Relaxed crystal structures

HfGa2 (Imma), relaxed in r2SCAN:
{"group": "Imma", "cell": {"a": 3.972, "b": 6.499, "c": 7.908}, "sites": [["Hf", "4e", 0, 0.25, 0.5736], ["Ga", "8h", 0, 0.05, 0.1529]]}
